Relaxed point defects in In4SeS5 (Pmmn)

Each is one defect in a periodic cell, named by the atoms that it adds and removes. Nearby atoms may have rearranged, and its site needn't be the most stable one. Unless it was free, the lattice is the bulk crystal's, which may come from another functional.

One interstitial Se atom (In24S30Se7, charge -1, atomic moments summing to 0.7 μB), relaxed in r2SCAN+rVV10:
61
Lattice="-7.7594 0 -6.1214 0 -10.2358 -6.1214 -7.7594 -10.2358 6.1214" pbc="T T T"
S -7.927 -9.396 -10.62
In -7.853 -7.482 -9.087
S -7.647 -4.286 -7.768
S -7.678 -10.882 -7.738
S -11.632 -14.742 -7.563
S -9.723 -7.507 -7.496
Se -5.877 -7.421 -7.397
S -3.862 -11.061 -7.255
In -9.71 -15.958 -6.353
In -5.815 -9.883 -6.243
In -13.584 -15.336 -6.081
In -9.541 -10.565 -6.131
In -2.071 -9.703 -6.06
In -5.801 -4.697 -6.05
S -13.488 -12.932 -4.752
Se -9.63 -12.949 -4.776
S -5.807 -12.846 -4.679
S -11.376 -9.652 -4.709
S -3.845 -5.72 -4.729
S -7.749 -5.618 -4.661
S -5.867 -2.487 -4.65
S -7.827 -16.135 -4.622
S -11.61 -15.966 -4.572
S -7.657 -9.627 -4.601
S -3.98 -9.42 -4.479
S -12.365 -20.059 -4.107
In -11.595 -12.608 -3.155
In -11.669 -7.72 -3.216
In -7.634 -7.591 -3.235
In -11.783 -17.87 -3.063
In -3.894 -12.976 -3.124
In -7.678 -12.754 -3.105
In -7.809 -2.681 -3.114
In -3.871 -7.435 -2.957
In -3.995 -2.362 -3.047
S -9.645 -7.71 -1.835
S -3.784 -10.978 -1.616
S -3.939 -4.429 -1.623
S -9.751 -17.869 -1.523
Se -5.884 -17.775 -1.484
S -7.729 -14.638 -1.529
S -11.608 -14.51 -1.533
S -11.731 -10.78 -1.486
S -7.683 -10.842 -1.5
Se -5.869 -7.653 -1.336
S -7.807 -4.366 -1.348
In -9.697 -15.566 -0.218
In -1.906 -5.025 -0.171
In -9.694 -10.914 -0.089
In -13.759 -9.821 -0.072
In -5.608 -10.545 0.019
In -5.826 -5.015 0.059
Se -9.926 -8.709 1.128
Se -1.971 -2.518 1.331
S -3.861 -5.754 1.442
S -7.822 -15.935 1.467
Se -9.687 -12.947 1.524
S -6.798 -10.031 2.146
In -7.912 -7.965 2.833
In -7.605 -12.395 3.013
S -7.936 -11.027 5.053

One interstitial S atom (In24S31Se6, charge +2), loosely relaxed in r2SCAN+rVV10:
61
Lattice="-7.7594 0 -6.1214 0 -10.2358 -6.1214 -7.7594 -10.2358 6.1214" pbc="T T T"
S -7.772 -9.518 -10.749
In -7.825 -12.831 -9.178
In -7.758 -7.594 -9.225
S -11.69 -14.602 -7.695
S -7.78 -10.879 -7.666
S -3.872 -10.896 -7.687
S -7.73 -4.403 -7.681
S -9.686 -7.671 -7.612
Se -5.83 -7.676 -7.513
Se -13.495 -17.9 -7.351
In -9.749 -15.391 -6.255
In -9.762 -10.142 -6.268
In -5.796 -10.304 -6.193
In -2.016 -10.19 -6.07
In -5.862 -5.15 -6.133
Se -9.795 -12.737 -4.935
S -5.82 -12.748 -4.796
S -11.568 -15.994 -4.635
S -11.554 -9.564 -4.552
S -7.769 -9.583 -4.609
S -3.961 -9.614 -4.567
S -7.814 -5.79 -4.612
S -3.982 -5.831 -4.567
S -5.859 -2.627 -4.612
S -7.659 -16.433 -4.469
In -7.801 -12.017 -3.484
In -11.63 -12.819 -3.082
In -3.933 -12.667 -3.144
In -11.713 -7.591 -3.093
In -3.875 -2.609 -3.08
In -11.548 -17.893 -3.007
S -8.739 -15.41 -3.039
In -7.72 -7.658 -2.99
In -3.955 -7.718 -2.959
S -7.658 -14.244 -1.764
S -4.027 -10.783 -1.555
S -11.612 -14.768 -1.534
S -11.803 -10.889 -1.531
S -9.741 -7.599 -1.506
S -7.738 -4.519 -1.459
S -3.911 -4.503 -1.538
S -9.759 -18.013 -1.25
S -7.812 -10.956 -1.32
Se -5.858 -7.671 -1.204
In -9.818 -9.918 -0.244
In -5.794 -15.376 -0.089
In -1.923 -5.257 -0.149
In -9.806 -15.336 0.131
In -5.791 -4.949 0.11
In -5.798 -10.371 0.209
In -13.542 -10.523 0.292
Se -9.755 -12.783 1.282
Se -1.956 -2.552 1.318
S -7.753 -15.902 1.417
S -5.801 -12.819 1.427
S -7.859 -9.678 1.489
S -3.831 -5.685 1.515
S -11.532 -9.595 1.559
In -7.779 -12.711 2.94
In -7.766 -8.46 3.565
S -7.737 -10.903 4.68

One interstitial S atom (In24S31Se6, charge +4), loosely relaxed in r2SCAN+rVV10:
61
Lattice="-7.7594 0 -6.1214 0 -10.2358 -6.1214 -7.7594 -10.2358 6.1214" pbc="T T T"
S -7.681 -9.669 -10.505
In -7.615 -7.536 -9.219
S -11.829 -14.786 -7.796
S -3.885 -10.936 -7.56
S -7.719 -4.508 -7.619
Se -13.57 -17.868 -7.367
S -7.835 -11.219 -7.347
Se -5.866 -7.65 -7.313
In -9.711 -15.789 -6.908
In -9.703 -9.732 -6.46
In -5.94 -10.132 -6.073
In -1.937 -10.199 -5.854
In -5.816 -4.844 -5.941
S -8.175 -16.167 -4.7
S -11.287 -16.12 -4.718
S -7.815 -5.81 -4.654
S -5.787 -2.453 -4.717
Se -9.739 -12.964 -4.594
S -5.855 -12.676 -4.626
S -11.547 -9.677 -4.624
S -7.947 -9.748 -4.584
S -3.764 -5.641 -4.625
S -3.969 -9.692 -4.438
S -9.72 -15.22 -3.812
In -7.727 -7.777 -3.157
In -3.902 -7.58 -3.164
In -3.857 -12.724 -3.131
In -11.813 -7.743 -3.137
In -3.882 -2.583 -3.12
In -7.726 -2.472 -3.142
In -7.712 -12.596 -2.958
In -11.738 -12.661 -2.879
In -11.626 -18.842 -2.466
S -9.747 -7.839 -1.709
S -11.742 -14.767 -1.598
S -7.677 -14.674 -1.606
S -1.915 -7.542 -1.624
S -7.592 -4.524 -1.639
S -3.927 -4.398 -1.518
S -11.605 -10.769 -1.409
S -7.728 -10.755 -1.426
Se -5.801 -7.567 -1.437
S -9.681 -18.027 -1.172
S -3.781 -11.259 -1.197
In -9.666 -15.46 -0.207
In -5.691 -9.976 -0.139
In -1.986 -5.178 -0.06
In -13.531 -10.131 0.108
In -5.837 -4.619 0.147
In -5.805 -14.765 0.154
In -9.633 -10.359 0.216
S -7.705 -9.04 1.23
Se -9.676 -12.792 1.341
S -11.536 -9.082 1.313
Se -1.925 -2.596 1.294
S -7.674 -15.92 1.431
S -4.016 -5.842 1.379
S -5.813 -12.607 1.547
In -7.762 -12.908 3.059
In -7.768 -8.625 3.589
S -7.805 -10.946 4.669

One interstitial S atom (In24S31Se6, charge -2), loosely relaxed in r2SCAN+rVV10:
61
Lattice="-7.7594 0 -6.1214 0 -10.2358 -6.1214 -7.7594 -10.2358 6.1214" pbc="T T T"
S -8.698 -10 -10.198
In -7.662 -7.935 -9.438
In -7.854 -12.616 -9.242
S -11.695 -14.718 -7.599
S -7.673 -4.143 -7.6
Se -5.869 -7.761 -7.494
S -7.802 -11.048 -7.323
S -4.062 -10.966 -7.327
In -9.705 -9.684 -6.4
In -5.826 -5.372 -6.371
In -2.144 -9.819 -6.225
In -13.565 -15.845 -6.144
In -9.729 -15.2 -6.096
In -5.998 -10.286 -5.75
S -13.515 -18.834 -4.894
S -7.798 -15.963 -4.657
Se -9.703 -12.727 -4.746
S -7.742 -5.692 -4.707
S -3.92 -5.63 -4.683
S -13.507 -12.848 -4.608
S -5.854 -12.791 -4.628
S -11.485 -9.599 -4.639
S -4.083 -9.34 -4.55
S -11.602 -16.02 -4.543
S -7.999 -9.451 -4.492
S -5.803 -2.56 -4.546
In -11.725 -18.15 -3.224
In -11.553 -7.589 -3.201
In -7.777 -12.922 -3.065
In -3.892 -12.876 -3.1
In -3.757 -2.235 -3.125
In -11.603 -12.69 -3.018
In -7.78 -7.472 -3.011
In -3.919 -7.413 -3.018
S -3.886 -4.339 -1.651
S -7.62 -10.935 -1.581
S -3.842 -10.886 -1.596
S -1.88 -7.447 -1.557
S -7.806 -4.412 -1.602
S -9.726 -17.805 -1.48
S -11.607 -14.585 -1.483
S -9.734 -7.651 -1.462
S -7.671 -14.7 -1.404
S -11.71 -10.782 -1.408
Se -5.831 -7.612 -1.323
In -1.917 -5.031 -0.156
In -9.666 -15.496 -0.066
In -9.556 -10.201 -0.119
In -5.831 -5.083 -0.138
In -5.644 -10.663 0.095
In -13.694 -10.749 0.168
Se -9.618 -12.913 1.264
Se -2.007 -2.645 1.288
S -7.496 -9.633 1.396
S -3.854 -5.693 1.39
S -7.792 -16.015 1.59
S -10.545 -9.928 2.17
In -7.852 -7.717 2.915
In -7.734 -12.49 2.97
Se -5.819 -7.727 4.436
S -7.828 -10.692 4.683

One interstitial S atom (In24S31Se6, charge +3, atomic moments summing to 0.7 μB), loosely relaxed in r2SCAN+rVV10:
61
Lattice="-7.7594 0 -6.1214 0 -10.2358 -6.1214 -7.7594 -10.2358 6.1214" pbc="T T T"
S -7.736 -9.54 -10.787
In -7.841 -12.786 -9.189
In -7.743 -7.659 -9.192
S -3.895 -10.854 -7.673
S -11.775 -14.654 -7.645
S -7.794 -10.867 -7.627
S -9.69 -7.647 -7.608
S -7.742 -4.506 -7.64
Se -5.797 -7.671 -7.495
In -9.831 -10.059 -6.401
In -9.785 -15.389 -6.272
In -13.515 -15.717 -6.184
In -5.788 -10.217 -6.165
In -2.032 -10.16 -6.061
In -5.81 -5.136 -6.117
Se -9.814 -12.75 -4.934
S -5.89 -12.715 -4.755
S -11.556 -16.04 -4.589
S -13.57 -12.871 -4.639
S -11.507 -9.643 -4.571
S -7.79 -9.435 -4.638
S -3.914 -5.767 -4.576
S -7.788 -5.729 -4.598
S -5.864 -2.613 -4.614
S -7.738 -16.287 -4.496
S -3.936 -9.571 -4.541
In -7.867 -11.724 -3.594
In -11.694 -7.646 -3.171
S -8.778 -15.316 -3.077
In -11.62 -12.807 -3.06
In -4.004 -12.737 -3.111
In -3.888 -2.56 -3.066
In -11.506 -17.968 -2.988
In -3.949 -7.641 -2.983
In -7.678 -7.535 -2.956
S -7.726 -14.451 -1.613
S -4.14 -10.805 -1.583
S -11.589 -14.751 -1.525
S -11.789 -10.872 -1.541
S -9.746 -7.591 -1.547
S -7.765 -4.508 -1.488
S -3.883 -4.463 -1.538
S -9.668 -18 -1.308
Se -13.495 -7.834 -1.323
S -7.9 -11.304 -1.221
Se -5.817 -7.647 -1.222
In -9.762 -9.882 -0.285
In -1.952 -5.201 -0.056
In -5.791 -4.859 0.049
In -9.748 -15.161 0.172
In -5.809 -10.578 0.278
In -13.486 -10.528 0.286
S -7.67 -9.135 1.187
Se -9.726 -12.692 1.339
Se -2.005 -2.535 1.346
S -7.72 -15.924 1.478
S -3.896 -5.666 1.528
S -11.442 -9.633 1.556
In -7.769 -12.921 2.983
In -7.802 -8.777 3.564
S -7.772 -11.04 4.659

One interstitial S atom (In24S31Se6, charge -1, atomic moments summing to 0.7 μB), loosely relaxed in r2SCAN+rVV10:
61
Lattice="-7.7594 0 -6.1214 0 -10.2358 -6.1214 -7.7594 -10.2358 6.1214" pbc="T T T"
In -7.828 -7.003 -8.829
S -4.046 -10.882 -7.758
S -7.732 -10.758 -7.791
S -11.587 -14.574 -7.594
S -7.717 -4.358 -7.623
Se -5.83 -7.631 -7.336
S -9.788 -7.393 -7.293
In -9.637 -9.803 -6.356
In -2.136 -9.818 -6.356
In -13.512 -15.645 -6.342
In -5.735 -5.242 -6.123
In -9.695 -15.233 -6.005
In -5.98 -10.728 -6.03
In -9.68 -4.916 -6.007
Se -9.693 -12.772 -4.767
S -7.721 -16.163 -4.743
S -5.833 -12.94 -4.653
S -4.132 -9.734 -4.733
S -11.671 -16.069 -4.628
S -7.866 -9.677 -4.578
S -11.48 -9.538 -4.623
S -3.771 -5.809 -4.56
S -7.71 -5.693 -4.559
S -5.788 -2.693 -4.622
S -14.229 -19.149 -4.491
S -1.208 -8.907 -4.113
In -11.965 -18.148 -3.278
In -3.569 -7.875 -3.19
In -7.759 -12.855 -3.076
In -11.635 -12.813 -3.071
In -3.879 -12.69 -3.119
In -7.668 -7.698 -3.143
In -11.587 -7.59 -3.142
In -7.752 -2.561 -3.054
In -3.784 -2.579 -3.118
S -9.845 -17.87 -1.636
S -7.754 -14.832 -1.639
S -11.645 -10.838 -1.607
S -9.624 -7.607 -1.564
S -11.608 -14.662 -1.479
S -7.566 -10.969 -1.506
S -3.851 -10.805 -1.523
Se -13.525 -7.782 -1.477
Se -5.68 -7.773 -1.508
S -3.823 -4.394 -1.485
S -7.732 -4.376 -1.436
In -9.523 -9.927 -0.343
In -5.763 -5.424 -0.197
In -9.649 -15.367 0.01
In -13.308 -10.698 0.248
In -5.69 -10.502 0.231
Se -9.632 -12.821 1.297
Se -1.901 -2.429 1.349
S -7.633 -15.785 1.461
S -5.808 -12.779 1.518
S -11.127 -9.825 1.538
S -7.691 -9.686 1.538
S -3.924 -5.608 1.565
In -7.764 -12.535 3.069
In -7.811 -7.73 3.055
S -7.747 -10.832 4.902

In in place of one S atom (In25S29Se6, charge +1), loosely relaxed in r2SCAN+rVV10:
60
Lattice="-7.7594 0 -6.1214 0 -10.2358 -6.1214 -7.7594 -10.2358 6.1214" pbc="T T T"
S -7.713 -9.438 -10.747
In -7.754 -7.615 -9.073
S -7.786 -10.868 -7.646
S -3.882 -10.83 -7.629
S -7.73 -4.595 -7.599
S -11.794 -14.585 -7.547
S -9.721 -7.728 -7.513
Se -5.806 -7.722 -7.363
In -13.597 -16.103 -6.311
In -9.779 -15.387 -6.173
In -1.9 -10.081 -6.165
In -9.754 -10.328 -6.146
In -5.835 -10.282 -6.095
In -5.784 -5.192 -6.049
Se -10.021 -12.819 -4.663
S -5.912 -12.716 -4.672
S -11.737 -15.988 -4.61
S -7.851 -15.915 -4.566
S -11.676 -9.59 -4.612
S -7.805 -5.789 -4.556
S -5.734 -2.636 -4.57
S -7.827 -9.708 -4.542
S -3.849 -9.657 -4.547
S -3.77 -5.737 -4.54
In -3.882 -12.791 -3.2
In -7.94 -12.699 -3.159
In -7.852 -17.883 -3.118
In -7.862 -7.731 -3.085
In -3.77 -7.698 -3.096
In -11.56 -7.645 -3.092
In -7.758 -2.546 -3.08
In -11.619 -17.872 -2.96
In -12.154 -12.859 -2.954
In -3.726 -2.525 -3.02
S -11.605 -14.813 -1.49
Se -13.589 -8.014 -1.545
Se -5.819 -7.343 -1.518
S -7.802 -4.407 -1.465
S -9.656 -17.859 -1.415
S -7.62 -14.537 -1.429
S -11.62 -10.961 -1.412
S -7.667 -10.954 -1.391
S -4.038 -10.984 -1.445
S -9.714 -7.676 -1.422
S -3.926 -4.409 -1.447
In -5.809 -9.5 -0.159
In -1.956 -5.253 -0.059
In -9.629 -15.273 0.008
In -5.829 -12.794 0.042
In -9.68 -10.274 0.044
In -13.547 -10.599 0.219
In -5.874 -4.771 0.152
Se -1.902 -2.547 1.298
S -7.668 -15.961 1.522
Se -9.433 -12.782 1.515
S -7.685 -9.605 1.531
S -11.6 -9.465 1.492
S -3.897 -5.695 1.558
In -7.268 -12.865 3.16
S -7.716 -10.95 4.713

In in place of one S atom (In25S29Se6, charge +3), relaxed in r2SCAN+rVV10:
60
Lattice="-7.7594 0 -6.1214 0 -10.2358 -6.1214 -7.7594 -10.2358 6.1214" pbc="T T T"
S -7.652 -9.473 -10.824
In -7.809 -12.649 -9.134
In -7.786 -7.736 -9.05
S -7.671 -4.437 -7.7
S -7.832 -10.711 -7.603
S -3.904 -10.674 -7.54
Se -5.822 -7.628 -7.352
S -11.913 -14.621 -7.301
In -9.758 -15.6 -6.171
In -13.568 -16.377 -6.097
In -5.802 -5.01 -6.082
In -9.762 -10.325 -6.03
In -1.917 -10.245 -5.985
In -5.872 -10.058 -5.96
Se -9.91 -12.854 -4.774
S -5.918 -12.661 -4.685
S -11.693 -9.442 -4.688
S -7.866 -5.632 -4.671
S -3.785 -5.625 -4.61
S -11.636 -16.258 -4.524
S -7.811 -15.829 -4.52
S -5.811 -2.617 -4.547
S -7.851 -9.654 -4.402
S -3.868 -9.654 -4.369
In -3.957 -13.072 -3.183
In -7.895 -12.958 -3.17
In -3.774 -7.557 -3.152
In -11.554 -7.499 -3.157
In -7.89 -7.536 -3.172
In -11.942 -12.849 -3.136
In -3.77 -2.258 -3.087
In -11.612 -18.22 -2.901
S -11.662 -10.929 -1.593
Se -13.563 -8.067 -1.636
Se -5.84 -7.235 -1.577
S -11.645 -14.705 -1.545
S -9.718 -7.664 -1.48
S -7.867 -4.358 -1.489
S -3.933 -4.24 -1.534
S -9.619 -17.914 -1.428
S -7.582 -11.166 -1.351
S -2.004 -7.638 -1.407
S -7.52 -14.568 -1.274
S -4.198 -11.238 -1.263
In -5.818 -9.43 -0.273
In -1.974 -5.177 -0.234
In -9.656 -15.554 -0.138
In -5.902 -12.846 0.033
In -9.679 -10.497 -0.01
In -13.578 -10.719 0.082
In -5.881 -4.65 0.06
Se -9.56 -12.883 1.373
S -7.711 -9.561 1.404
Se -1.941 -2.514 1.358
S -11.606 -9.763 1.485
S -7.735 -16.052 1.552
S -3.887 -5.488 1.567
In -7.846 -7.649 2.947
In -7.484 -12.771 2.966
S -7.755 -10.908 4.583

In in place of one S atom (In25S29Se6, charge -1), loosely relaxed in r2SCAN+rVV10:
60
Lattice="-7.7594 0 -6.1214 0 -10.2358 -6.1214 -7.7594 -10.2358 6.1214" pbc="T T T"
S -7.788 -9.54 -10.65
In -7.742 -7.725 -9.084
In -7.747 -4.153 -8.022
S -11.582 -14.8 -7.641
S -7.71 -11.105 -7.63
S -3.863 -11.036 -7.57
S -9.726 -7.787 -7.604
Se -13.462 -17.864 -7.373
Se -5.802 -7.769 -7.405
In -5.754 -4.982 -6.258
In -9.63 -10.205 -6.227
In -5.83 -10.359 -6.12
In -1.991 -9.991 -6.135
In -9.663 -15.458 -6.029
In -13.494 -15.066 -5.973
Se -9.651 -12.864 -4.78
S -11.654 -16.158 -4.657
S -11.561 -9.564 -4.674
S -3.815 -5.779 -4.733
S -5.847 -2.471 -4.685
S -7.77 -16.339 -4.555
S -5.816 -12.87 -4.586
S -7.761 -9.662 -4.587
S -3.92 -9.578 -4.591
S -7.76 -5.749 -4.615
In -3.795 -12.924 -3.098
In -11.63 -12.795 -3.094
In -11.609 -7.658 -3.071
In -7.727 -7.634 -3.123
In -3.894 -7.608 -3.075
In -7.776 -2.819 -3.138
In -3.941 -2.661 -3.092
In -11.598 -17.949 -2.959
In -7.766 -12.955 -3.032
S -11.367 -14.752 -1.674
S -4.237 -4.623 -1.659
S -3.792 -10.96 -1.599
S -11.805 -10.82 -1.619
S -7.625 -14.9 -1.484
S -9.659 -7.74 -1.494
S -9.705 -17.861 -1.354
S -7.763 -11.109 -1.432
Se -5.821 -7.769 -1.366
S -7.774 -4.622 -1.437
In -9.768 -10.062 -0.259
In -1.982 -5.236 -0.293
In -5.704 -10.24 -0.14
In -9.592 -15.156 0.087
In -13.548 -10.222 0.175
In -5.886 -4.98 0.247
Se -9.89 -12.674 1.15
S -5.641 -12.677 1.233
Se -1.927 -2.509 1.282
S -7.733 -9.715 1.441
S -3.79 -5.759 1.462
S -11.492 -9.632 1.589
S -7.704 -15.837 1.853
In -7.756 -12.165 2.635
In -7.713 -8.05 3.322
S -7.758 -10.575 4.66

In in place of one S atom (In25S29Se6, charge +2, atomic moments summing to 0.7 μB), loosely relaxed in r2SCAN+rVV10:
60
Lattice="-7.7594 0 -6.1214 0 -10.2358 -6.1214 -7.7594 -10.2358 6.1214" pbc="T T T"
S -7.642 -9.436 -10.774
In -7.791 -12.647 -9.162
In -7.776 -7.665 -9.037
S -7.685 -4.464 -7.677
S -7.829 -10.742 -7.6
S -3.915 -10.698 -7.507
S -9.762 -7.635 -7.521
S -11.895 -14.659 -7.368
Se -5.828 -7.636 -7.321
In -9.777 -15.604 -6.204
In -13.566 -16.342 -6.128
In -9.791 -10.414 -6.053
In -5.799 -5.02 -6.069
In -1.909 -10.186 -5.983
In -5.89 -10.094 -5.966
Se -10.007 -12.869 -4.708
S -5.939 -12.675 -4.681
S -11.698 -9.459 -4.698
S -7.825 -15.857 -4.576
S -7.864 -5.654 -4.649
S -3.772 -5.637 -4.593
S -5.79 -2.596 -4.571
S -11.642 -16.286 -4.541
S -7.881 -9.658 -4.442
S -3.873 -9.621 -4.397
In -3.95 -13.066 -3.204
In -7.946 -12.964 -3.189
In -7.885 -7.565 -3.172
In -11.567 -7.503 -3.173
In -3.781 -7.556 -3.129
In -3.75 -2.235 -3.093
In -12.089 -12.806 -3.046
In -11.631 -18.219 -2.878
Se -13.566 -8.045 -1.636
Se -5.851 -7.258 -1.564
S -11.642 -14.717 -1.532
S -11.602 -10.899 -1.527
S -9.73 -7.654 -1.501
S -7.875 -4.331 -1.491
S -3.931 -4.221 -1.531
S -9.619 -17.913 -1.429
S -7.572 -14.625 -1.361
S -7.6 -11.137 -1.418
S -4.146 -11.199 -1.342
In -5.812 -9.467 -0.295
In -1.973 -5.182 -0.227
In -9.665 -15.534 -0.145
In -5.935 -12.855 -0.043
In -9.635 -10.573 0.043
In -5.886 -4.64 0.029
In -13.556 -10.65 0.097
Se -1.937 -2.489 1.345
S -7.691 -9.576 1.414
S -7.725 -16.021 1.53
Se -9.464 -12.883 1.475
S -11.57 -9.764 1.53
S -3.901 -5.502 1.531
In -7.843 -7.641 2.939
In -7.301 -12.757 3.043
S -7.763 -10.903 4.651

Se in place of one In atom (In23S30Se7, charge +1), loosely relaxed in r2SCAN+rVV10:
60
Lattice="-7.7594 0 -6.1214 0 -10.2358 -6.1214 -7.7594 -10.2358 6.1214" pbc="T T T"
S -7.806 -9.57 -10.729
In -7.777 -12.769 -9.166
In -7.713 -7.727 -9.122
S -11.601 -14.852 -7.664
S -7.781 -4.46 -7.725
S -7.681 -10.874 -7.604
S -3.962 -10.905 -7.596
S -9.696 -7.613 -7.616
Se -13.572 -17.987 -7.452
Se -5.809 -7.741 -7.401
In -1.963 -9.97 -6.294
In -9.694 -9.928 -6.334
In -5.809 -5.244 -6.289
Se -13.585 -15.709 -6.181
In -9.724 -15.101 -6.007
In -5.827 -10.573 -5.842
Se -9.707 -12.718 -4.715
S -3.861 -5.752 -4.67
S -7.725 -5.734 -4.652
S -11.792 -16.063 -4.638
S -7.79 -16.009 -4.646
S -5.827 -12.873 -4.593
S -11.568 -9.554 -4.611
S -7.842 -9.616 -4.585
S -3.81 -9.608 -4.572
S -5.821 -2.654 -4.605
In -7.818 -17.885 -3.059
In -7.75 -7.654 -3.107
In -11.582 -7.614 -3.084
In -3.857 -7.641 -3.093
In -11.664 -17.978 -3.002
In -7.755 -12.853 -3.016
In -3.882 -12.864 -3.031
In -11.677 -12.67 -3.038
In -3.867 -2.569 -3.04
S -11.6 -14.677 -1.598
S -9.712 -17.866 -1.454
S -7.777 -14.848 -1.543
S -7.718 -10.955 -1.451
S -3.916 -10.97 -1.451
S -11.767 -10.775 -1.481
S -9.671 -7.617 -1.498
S -7.802 -4.47 -1.527
S -3.869 -4.512 -1.545
Se -5.811 -7.769 -1.4
In -9.684 -9.9 -0.218
In -5.846 -5.341 -0.153
In -9.694 -15.141 0.069
In -1.933 -4.952 0.057
In -5.807 -10.532 0.219
In -13.572 -10.619 0.326
Se -9.692 -12.722 1.362
Se -1.95 -2.503 1.362
S -7.625 -16.066 1.459
S -5.82 -12.798 1.505
S -11.543 -9.6 1.531
S -7.807 -9.572 1.519
S -3.93 -5.721 1.492
In -7.742 -12.686 3.068
S -7.67 -10.815 4.66

Se in place of one In atom (In23S30Se7, charge -1), relaxed in r2SCAN+rVV10:
60
Lattice="-7.7594 0 -6.1214 0 -10.2358 -6.1214 -7.7594 -10.2358 6.1214" pbc="T T T"
S -7.699 -9.492 -10.965
Se -7.358 -7.635 -9.836
In -7.763 -12.757 -9.141
S -11.567 -14.596 -7.703
S -3.965 -10.895 -7.685
S -7.719 -4.626 -7.665
S -7.758 -10.829 -7.649
S -9.681 -7.727 -7.478
Se -13.565 -17.873 -7.45
Se -5.823 -7.788 -7.231
In -1.993 -10.285 -6.256
In -9.703 -5.486 -6.282
In -9.735 -9.935 -6.216
In -9.692 -15.296 -6.101
In -5.824 -10.249 -6.032
In -5.846 -5.392 -6.009
Se -9.726 -12.751 -4.796
S -5.839 -12.733 -4.652
S -11.653 -15.998 -4.634
S -7.769 -16.033 -4.625
S -5.839 -2.637 -4.631
S -3.787 -9.696 -4.516
S -11.622 -9.603 -4.492
S -7.822 -9.644 -4.53
S -7.853 -5.78 -4.511
S -3.806 -5.799 -4.508
In -11.685 -12.901 -3.121
In -7.804 -12.644 -3.088
In -3.843 -12.605 -3.142
In -3.864 -2.601 -3.106
In -11.794 -17.867 -2.973
In -7.782 -17.86 -2.966
In -3.776 -7.757 -2.962
In -7.752 -7.727 -2.976
In -11.671 -7.615 -3.039
S -7.786 -14.598 -1.58
S -11.786 -14.779 -1.516
S -11.611 -11.011 -1.484
S -7.713 -4.455 -1.489
S -9.748 -17.915 -1.446
S -3.958 -10.908 -1.375
S -7.754 -10.827 -1.426
S -9.727 -7.619 -1.44
S -3.888 -4.406 -1.44
Se -5.791 -7.631 -1.304
In -9.792 -15.418 -0.147
In -5.748 -15.155 -0.112
In -9.725 -9.948 -0.074
In -13.497 -10.601 0.087
In -5.853 -10.128 0.135
In -5.806 -4.924 0.131
S -7.72 -16.041 1.239
Se -9.695 -12.832 1.326
Se -1.882 -2.556 1.321
S -5.865 -12.789 1.458
S -11.634 -9.547 1.524
S -3.842 -5.709 1.542
S -7.839 -9.562 1.604
In -7.787 -12.931 3.07
S -7.715 -10.978 4.588

Se in place of one In atom (In23S30Se7, charge -3), loosely relaxed in r2SCAN+rVV10:
60
Lattice="-7.7594 0 -6.1214 0 -10.2358 -6.1214 -7.7594 -10.2358 6.1214" pbc="T T T"
S -7.685 -9.584 -10.783
In -7.77 -12.724 -9.243
In -7.719 -7.724 -9.138
S -7.759 -10.842 -7.652
S -3.91 -10.928 -7.609
S -9.721 -7.75 -7.552
S -7.687 -4.477 -7.628
S -11.803 -14.649 -7.469
Se -5.826 -7.733 -7.348
In -9.706 -15.525 -6.496
In -9.666 -5.394 -6.326
In -9.743 -10.281 -6.136
In -5.814 -10.187 -6.067
In -1.915 -10.234 -6.133
In -5.842 -4.856 -5.894
Se -9.687 -12.731 -4.825
S -7.73 -15.884 -4.683
S -11.679 -9.472 -4.721
S -3.832 -5.778 -4.686
S -5.816 -2.53 -4.651
Se -13.52 -16.105 -4.581
S -5.808 -12.74 -4.6
S -7.795 -9.568 -4.606
S -3.812 -9.548 -4.595
S -7.837 -5.757 -4.585
S -10.95 -15.877 -4.339
In -11.835 -17.864 -3.189
In -11.655 -12.813 -3.16
In -7.812 -17.807 -3.139
In -11.653 -7.647 -3.103
In -3.887 -2.551 -3.092
In -7.822 -13.024 -3.049
In -3.837 -12.941 -3.011
In -7.721 -7.68 -3.04
In -3.885 -7.604 -3.041
S -9.763 -18.056 -1.578
S -11.624 -10.862 -1.602
S -7.772 -10.937 -1.573
S -3.926 -10.869 -1.575
S -3.892 -4.499 -1.563
Se -5.853 -17.701 -1.455
S -11.748 -14.615 -1.474
S -9.711 -7.685 -1.535
S -7.634 -4.375 -1.548
S -7.67 -14.727 -1.365
Se -5.811 -7.666 -1.351
In -9.717 -15.724 -0.402
In -13.556 -9.848 -0.258
In -9.706 -10.423 0.021
In -5.863 -10.538 0.068
In -5.744 -4.843 0.159
Se -1.951 -2.534 1.31
Se -9.697 -12.838 1.359
S -5.839 -12.771 1.442
S -7.798 -9.435 1.362
S -11.685 -9.599 1.454
S -3.749 -5.67 1.539
S -8.234 -16.036 1.681
In -7.721 -12.813 3.025
S -7.751 -10.887 4.558
